Relaxed structures: Au(111) on CaF2(110) (fluorite structure)

The metal film is strained to fit the substrate, and the learned potential PET-MAD placed it. DFT then relaxed the substrate's upper half and the film's two nearest planes, with the rest of the film rigid.

The substrate's slab alone (20 Ca and 40 F atoms), relaxed in r2SCAN+rVV10:
60
Lattice="7.6596 0 0 0 10.8323 0 0 0 28.6964" pbc="T T F"
F 1.915 1.294 5.5
F 5.745 1.294 5.5
F 1.915 4.127 5.501
F 5.745 4.127 5.501
F 1.915 6.711 5.5
F 5.745 6.711 5.5
F 1.915 9.543 5.501
F 5.745 9.543 5.501
Ca 0 0.002 5.657
Ca 3.83 0.002 5.657
Ca 0 5.419 5.657
Ca 3.83 5.419 5.657
F 0 1.362 7.443
F 3.83 1.362 7.443
Ca 1.915 2.71 7.361
Ca 5.745 2.71 7.361
F 0 4.058 7.443
F 3.83 4.058 7.443
F 0 6.779 7.443
F 3.83 6.779 7.443
Ca 1.915 8.126 7.361
Ca 5.745 8.126 7.361
F 0 9.475 7.443
F 3.83 9.475 7.443
Ca 0 0 9.341
Ca 3.83 0 9.341
F 1.915 1.354 9.341
F 5.745 1.354 9.341
F 1.915 4.062 9.341
F 5.745 4.062 9.341
Ca 0 5.416 9.341
Ca 3.83 5.416 9.341
F 1.915 6.77 9.341
F 5.745 6.77 9.341
F 1.915 9.478 9.341
F 5.745 9.478 9.341
F 0 1.36 11.239
F 3.83 1.36 11.239
F 0 4.056 11.239
F 3.83 4.056 11.239
F 0 6.776 11.239
F 3.83 6.776 11.239
F 0 9.473 11.239
F 3.83 9.473 11.239
Ca 1.915 2.708 11.322
Ca 5.745 2.708 11.322
Ca 1.915 8.125 11.322
Ca 5.745 8.125 11.322
Ca 0 0.001 13.025
Ca 3.83 0.001 13.025
Ca 0 5.417 13.025
Ca 3.83 5.417 13.025
F 1.915 1.293 13.18
F 5.745 1.293 13.18
F 1.915 4.126 13.18
F 5.744 4.126 13.18
F 1.915 6.71 13.18
F 5.745 6.71 13.18
F 1.915 9.542 13.18
F 5.744 9.542 13.18

The strained film alone (44 Au atoms), relaxed in r2SCAN+rVV10:
44
Lattice="7.6596 0 0 0 10.8323 0 0 0 28.6964" pbc="T T F"
Au 4.617 0.811 15.573
Au 7.403 1.796 15.573
Au 2.528 2.781 15.573
Au 5.314 3.765 15.573
Au 0.439 4.75 15.573
Au 3.225 5.735 15.573
Au 6.01 6.72 15.573
Au 1.136 7.704 15.573
Au 3.921 8.689 15.573
Au 6.706 9.674 15.573
Au 1.832 10.659 15.573
Au 6.294 0.495 17.899
Au 1.419 1.48 17.899
Au 4.205 2.465 17.899
Au 6.99 3.449 17.899
Au 2.115 4.434 17.899
Au 4.901 5.419 17.899
Au 0.027 6.404 17.899
Au 2.812 7.388 17.899
Au 5.597 8.373 17.899
Au 0.723 9.358 17.899
Au 3.508 10.343 17.899
Au 0.314 0.179 20.184
Au 3.099 1.164 20.184
Au 5.885 2.148 20.184
Au 1.01 3.133 20.184
Au 3.796 4.118 20.184
Au 6.581 5.103 20.184
Au 1.707 6.088 20.184
Au 4.492 7.072 20.184
Au 7.277 8.057 20.184
Au 2.403 9.042 20.184
Au 5.188 10.027 20.184
Au 4.724 0.835 22.552
Au 7.509 1.82 22.552
Au 2.635 2.805 22.552
Au 5.42 3.79 22.552
Au 0.546 4.775 22.552
Au 3.331 5.759 22.552
Au 6.117 6.744 22.552
Au 1.242 7.729 22.552
Au 4.028 8.714 22.552
Au 6.813 9.698 22.552
Au 1.939 10.683 22.552
